Relaxed structures from a DFT study of LiTaO3 (R3c); LiNbO3-type structure, in tension along [10-10]

They can include metastable forms, forms that only their symmetry keeps from distorting, and reference structures, such as a clean host or a free molecule. Many lattices were held, and may come from another functional.

The crystal (LiTaO3), relaxed in r2SCAN with its tensile strain held at 1% and its other strains free:
{"group": "Cc", "cell": {"a": 8.984, "b": 5.13, "c": 5.481, "beta": 123.18}, "sites": [["Li", "4a", 0.4715, 0.2494, 0.1632], ["O", "4a", 0.0129, 0.1264, 0.3033], ["O", "4a", 0.2091, 0.4303, 0.8035], ["O", "4a", 0.3324, 0.0541, 0.3048], ["Ta", "4a", 0.2532, 0.2491, 0.5122]]}

The crystal (LiTaO3), relaxed in r2SCAN with its tensile strain held at 2.5% and its other strains free:
{"group": "Cc", "cell": {"a": 9.118, "b": 5.12, "c": 5.495, "beta": 123.7}, "sites": [["Li", "4a", 0.4724, 0.2481, 0.165], ["O", "4a", 0.0133, 0.1281, 0.3019], ["O", "4a", 0.2103, 0.4316, 0.802], ["O", "4a", 0.3315, 0.0526, 0.3065], ["Ta", "4a", 0.2516, 0.2477, 0.5117]]}

The crystal (LiTaO3), relaxed in r2SCAN with its tensile strain held at 5% and its other strains free:
{"group": "Cc", "cell": {"a": 9.34, "b": 5.106, "c": 5.52, "beta": 124.5}, "sites": [["Li", "4a", 0.4729, 0.247, 0.1678], ["O", "4a", 0.0145, 0.1305, 0.2994], ["O", "4a", 0.2125, 0.4344, 0.7995], ["O", "4a", 0.3304, 0.0497, 0.3099], ["Ta", "4a", 0.2486, 0.2452, 0.5104]]}

The crystal (LiTaO3), relaxed in r2SCAN with its tensile strain held at 7.5% and its other strains free:
{"group": "Cc", "cell": {"a": 9.563, "b": 5.091, "c": 5.532, "beta": 125.01}, "sites": [["Li", "4a", 0.472, 0.2463, 0.1688], ["O", "4a", 0.0165, 0.1311, 0.2979], ["O", "4a", 0.2154, 0.4383, 0.7971], ["O", "4a", 0.3301, 0.0458, 0.3142], ["Ta", "4a", 0.245, 0.242, 0.5091]]}

The crystal (LiTaO3), relaxed in r2SCAN with its tensile strain held at 10% and its other strains free:
{"group": "Cc", "cell": {"a": 9.686, "b": 5.077, "c": 5.524, "beta": 124.15}, "sites": [["Li", "4a", 0.0348, 0.252, 0.7348], ["O", "4a", 0.169, 0.4572, 0.1562], ["O", "4a", 0.2793, 0.0583, 0.8568], ["O", "4a", 0.4792, 0.3696, 0.7568], ["Ta", "4a", 0.2586, 0.2616, 0.5245]]}

The crystal (LiTaO3), relaxed in r2SCAN with its tensile strain held at 12.5% and its other strains free:
{"group": "Cc", "cell": {"a": 9.784, "b": 5.13, "c": 5.487, "beta": 122.7}, "sites": [["Li", "4a", 0.4427, 0.2338, 0.2191], ["O", "4a", 0.0278, 0.3634, 0.2599], ["O", "4a", 0.2368, 0.0512, 0.1699], ["O", "4a", 0.3305, 0.4597, 0.846], ["Ta", "4a", 0.2411, 0.2646, 0.4761]]}

The crystal (LiTaO3), relaxed in r2SCAN with its tensile strain held at 11.25% and its other strains free:
{"group": "Cc", "cell": {"a": 9.749, "b": 5.105, "c": 5.499, "beta": 123.41}, "sites": [["Li", "4a", 0.451, 0.2409, 0.2389], ["O", "4a", 0.0247, 0.3648, 0.2517], ["O", "4a", 0.2312, 0.0562, 0.1577], ["O", "4a", 0.3308, 0.4565, 0.8472], ["Ta", "4a", 0.2413, 0.2632, 0.4755]]}

The crystal (LiTaO3), relaxed in r2SCAN with its tensile strain held at 10.63% and its other strains free:
{"group": "Cc", "cell": {"a": 9.724, "b": 5.095, "c": 5.508, "beta": 123.76}, "sites": [["Li", "4a", 0.0439, 0.2454, 0.7514], ["O", "4a", 0.1694, 0.4557, 0.1532], ["O", "4a", 0.2724, 0.058, 0.8483], ["O", "4a", 0.4769, 0.3654, 0.752], ["Ta", "4a", 0.2584, 0.2623, 0.5242]]}

The crystal (LiTaO3), relaxed in r2SCAN with its tensile strain held at 10.32% and its other strains free:
{"group": "Cc", "cell": {"a": 9.705, "b": 5.093, "c": 5.512, "beta": 123.92}, "sites": [["Li", "4a", 0.0417, 0.2467, 0.7476], ["O", "4a", 0.1692, 0.4561, 0.1537], ["O", "4a", 0.2742, 0.0581, 0.8503], ["O", "4a", 0.4777, 0.3665, 0.7534], ["Ta", "4a", 0.2582, 0.262, 0.524]]}

The crystal (LiTaO3), relaxed in r2SCAN with its tensile strain held at 9.5% and its other strains free:
{"group": "Cc", "cell": {"a": 9.675, "b": 5.088, "c": 5.52, "beta": 124.37}, "sites": [["Li", "4a", 0.0373, 0.2493, 0.7397], ["O", "4a", 0.1693, 0.4554, 0.1537], ["O", "4a", 0.2774, 0.0595, 0.8556], ["O", "4a", 0.4796, 0.3671, 0.7572], ["Ta", "4a", 0.2574, 0.2609, 0.523]]}

The crystal (LiTaO3), relaxed in r2SCAN with its tensile strain held at 8.75% and its other strains free:
{"group": "Cc", "cell": {"a": 9.643, "b": 5.083, "c": 5.531, "beta": 124.81}, "sites": [["Li", "4a", 0.0309, 0.2525, 0.7272], ["O", "4a", 0.1698, 0.4554, 0.1555], ["O", "4a", 0.2818, 0.0605, 0.8622], ["O", "4a", 0.4817, 0.3682, 0.762], ["Ta", "4a", 0.2568, 0.2597, 0.5221]]}

The crystal (LiTaO3), relaxed in PBEsol with its tensile strain held at 1% and its other strains free:
{"group": "Cc", "cell": {"a": 8.996, "b": 5.137, "c": 5.477, "beta": 123.26}, "sites": [["Li", "4a", 0.472, 0.2497, 0.1649], ["O", "4a", 0.0125, 0.1279, 0.3024], ["O", "4a", 0.2095, 0.4307, 0.8028], ["O", "4a", 0.3315, 0.0536, 0.3038], ["Ta", "4a", 0.2535, 0.2492, 0.5131]]}

The crystal (LiTaO3), relaxed in PBEsol with its tensile strain held at 2.5% and its other strains free:
{"group": "Cc", "cell": {"a": 9.13, "b": 5.126, "c": 5.492, "beta": 123.8}, "sites": [["Li", "4a", 0.4729, 0.2487, 0.167], ["O", "4a", 0.0128, 0.1295, 0.3009], ["O", "4a", 0.2107, 0.4321, 0.8012], ["O", "4a", 0.3307, 0.0524, 0.3054], ["Ta", "4a", 0.2519, 0.2477, 0.5126]]}

The crystal (LiTaO3), relaxed in PBEsol with its tensile strain held at 5% and its other strains free:
{"group": "Cc", "cell": {"a": 9.352, "b": 5.107, "c": 5.516, "beta": 124.63}, "sites": [["Li", "4a", 0.4738, 0.2467, 0.1696], ["O", "4a", 0.0137, 0.1318, 0.2983], ["O", "4a", 0.2128, 0.4347, 0.7988], ["O", "4a", 0.3298, 0.0497, 0.309], ["Ta", "4a", 0.2488, 0.2451, 0.5114]]}

The crystal (LiTaO3), relaxed in PBEsol with its tensile strain held at 7.5% and its other strains free:
{"group": "Cc", "cell": {"a": 9.575, "b": 5.092, "c": 5.533, "beta": 125.2}, "sites": [["Li", "4a", 0.4724, 0.2457, 0.1684], ["O", "4a", 0.0158, 0.1326, 0.2974], ["O", "4a", 0.2157, 0.4388, 0.7967], ["O", "4a", 0.3298, 0.0454, 0.3146], ["Ta", "4a", 0.2453, 0.2421, 0.5098]]}

The crystal (LiTaO3), relaxed in PBEsol with its tensile strain held at 10% and its other strains free:
{"group": "Cc", "cell": {"a": 9.674, "b": 5.094, "c": 5.509, "beta": 123.93}, "sites": [["Li", "4a", 0.0407, 0.2459, 0.7479], ["O", "4a", 0.1696, 0.455, 0.1532], ["O", "4a", 0.2741, 0.058, 0.8497], ["O", "4a", 0.4791, 0.3647, 0.7551], ["Ta", "4a", 0.2575, 0.2617, 0.5231]]}

The crystal (LiTaO3), relaxed in PBEsol with its tensile strain held at 8.75% and its other strains free:
{"group": "Cc", "cell": {"a": 9.618, "b": 5.088, "c": 5.528, "beta": 124.65}, "sites": [["Li", "4a", 0.0324, 0.2514, 0.7323], ["O", "4a", 0.1699, 0.4552, 0.1549], ["O", "4a", 0.2803, 0.0598, 0.8589], ["O", "4a", 0.4822, 0.3663, 0.7613], ["Ta", "4a", 0.2562, 0.2597, 0.5217]]}

The crystal (LiTaO3), relaxed in PBEsol with its tensile strain held at 12.5% and its other strains free:
{"group": "Cc", "cell": {"a": 9.746, "b": 5.141, "c": 5.489, "beta": 122.53}, "sites": [["Li", "4a", 0.4425, 0.2322, 0.2134], ["O", "4a", 0.0269, 0.3606, 0.2607], ["O", "4a", 0.2379, 0.0496, 0.1737], ["O", "4a", 0.3299, 0.4595, 0.8461], ["Ta", "4a", 0.2418, 0.2644, 0.4771]]}

The crystal (LiTaO3), relaxed in PBEsol with its tensile strain held at 9.3% and its other strains free:
{"group": "Cc", "cell": {"a": 9.633, "b": 5.091, "c": 5.523, "beta": 124.34}, "sites": [["Li", "4a", 0.0359, 0.2494, 0.7383], ["O", "4a", 0.1697, 0.4554, 0.1544], ["O", "4a", 0.2776, 0.059, 0.8549], ["O", "4a", 0.481, 0.3654, 0.7589], ["Ta", "4a", 0.2567, 0.2605, 0.5224]]}

The crystal (LiTaO3), relaxed in RPBE with its tensile strain held at 1% and its other strains free:
{"group": "Cc", "cell": {"a": 9.179, "b": 5.24, "c": 5.583, "beta": 123.2}, "sites": [["Li", "4a", 0.4713, 0.2498, 0.163], ["O", "4a", 0.0146, 0.1334, 0.3042], ["O", "4a", 0.2126, 0.4359, 0.8043], ["O", "4a", 0.3286, 0.0512, 0.3063], ["Ta", "4a", 0.2519, 0.2488, 0.5092]]}

The crystal (LiTaO3), relaxed in RPBE with its tensile strain held at 2.5% and its other strains free:
{"group": "Cc", "cell": {"a": 9.316, "b": 5.225, "c": 5.59, "beta": 123.53}, "sites": [["Li", "4a", 0.4708, 0.2486, 0.1626], ["O", "4a", 0.0159, 0.134, 0.3032], ["O", "4a", 0.2144, 0.4373, 0.8035], ["O", "4a", 0.3286, 0.0488, 0.3091], ["Ta", "4a", 0.2494, 0.2467, 0.5086]]}

The crystal (LiTaO3), relaxed in RPBE with its tensile strain held at 5% and its other strains free:
{"group": "Cc", "cell": {"a": 9.543, "b": 5.206, "c": 5.586, "beta": 123.71}, "sites": [["Li", "4a", 0.4672, 0.2491, 0.161], ["O", "4a", 0.019, 0.1347, 0.3027], ["O", "4a", 0.2189, 0.4408, 0.8025], ["O", "4a", 0.3288, 0.0452, 0.3126], ["Ta", "4a", 0.2451, 0.2426, 0.5081]]}

The crystal (LiTaO3), relaxed in RPBE with its tensile strain held at 7.5% and its other strains free:
{"group": "Cc", "cell": {"a": 9.77, "b": 5.213, "c": 5.554, "beta": 123.07}, "sites": [["Li", "4a", 0.4513, 0.2602, 0.1556], ["O", "4a", 0.0255, 0.1366, 0.3041], ["O", "4a", 0.2305, 0.4454, 0.807], ["O", "4a", 0.3296, 0.0432, 0.3121], ["Ta", "4a", 0.2422, 0.2381, 0.5082]]}

The crystal (LiTaO3), relaxed in RPBE with its tensile strain held at 10% and its other strains free:
{"group": "Cc", "cell": {"a": 9.997, "b": 5.226, "c": 5.527, "beta": 122.39}, "sites": [["Li", "4a", 0.0609, 0.2703, 0.8461], ["O", "4a", 0.171, 0.0402, 0.6883], ["O", "4a", 0.2608, 0.4518, 0.1925], ["O", "4a", 0.4684, 0.1372, 0.6932], ["Ta", "4a", 0.26, 0.2346, 0.4929]]}

The crystal (LiTaO3), relaxed in RPBE with its tensile strain held at 3.75% and its other strains free:
{"group": "Cc", "cell": {"a": 9.429, "b": 5.214, "c": 5.59, "beta": 123.68}, "sites": [["Li", "4a", 0.4695, 0.2486, 0.162], ["O", "4a", 0.0173, 0.1345, 0.3027], ["O", "4a", 0.2164, 0.4388, 0.803], ["O", "4a", 0.3286, 0.047, 0.311], ["Ta", "4a", 0.2473, 0.2447, 0.5084]]}

The crystal (LiTaO3), relaxed in RPBE with its tensile strain held at 4.37% and its other strains free:
{"group": "Cc", "cell": {"a": 9.486, "b": 5.209, "c": 5.588, "beta": 123.7}, "sites": [["Li", "4a", 0.4683, 0.2489, 0.1615], ["O", "4a", 0.0181, 0.1346, 0.3026], ["O", "4a", 0.2177, 0.4396, 0.8029], ["O", "4a", 0.3287, 0.0461, 0.3118], ["Ta", "4a", 0.2462, 0.2437, 0.5083]]}

The crystal (LiTaO3), relaxed in RPBE with its tensile strain held at 6.88% and its other strains free:
{"group": "Cc", "cell": {"a": 9.714, "b": 5.205, "c": 5.562, "beta": 123.27}, "sites": [["Li", "4a", 0.456, 0.2563, 0.157], ["O", "4a", 0.0238, 0.1356, 0.3037], ["O", "4a", 0.227, 0.4437, 0.8057], ["O", "4a", 0.3296, 0.0438, 0.3124], ["Ta", "4a", 0.2426, 0.2391, 0.5082]]}

The crystal (LiTaO3), relaxed in RPBE with its tensile strain held at 6.25% and its other strains free:
{"group": "Cc", "cell": {"a": 9.657, "b": 5.203, "c": 5.574, "beta": 123.46}, "sites": [["Li", "4a", 0.4604, 0.2536, 0.1569], ["O", "4a", 0.022, 0.1352, 0.3037], ["O", "4a", 0.2239, 0.4425, 0.8049], ["O", "4a", 0.3294, 0.044, 0.3134], ["Ta", "4a", 0.2433, 0.2403, 0.5082]]}
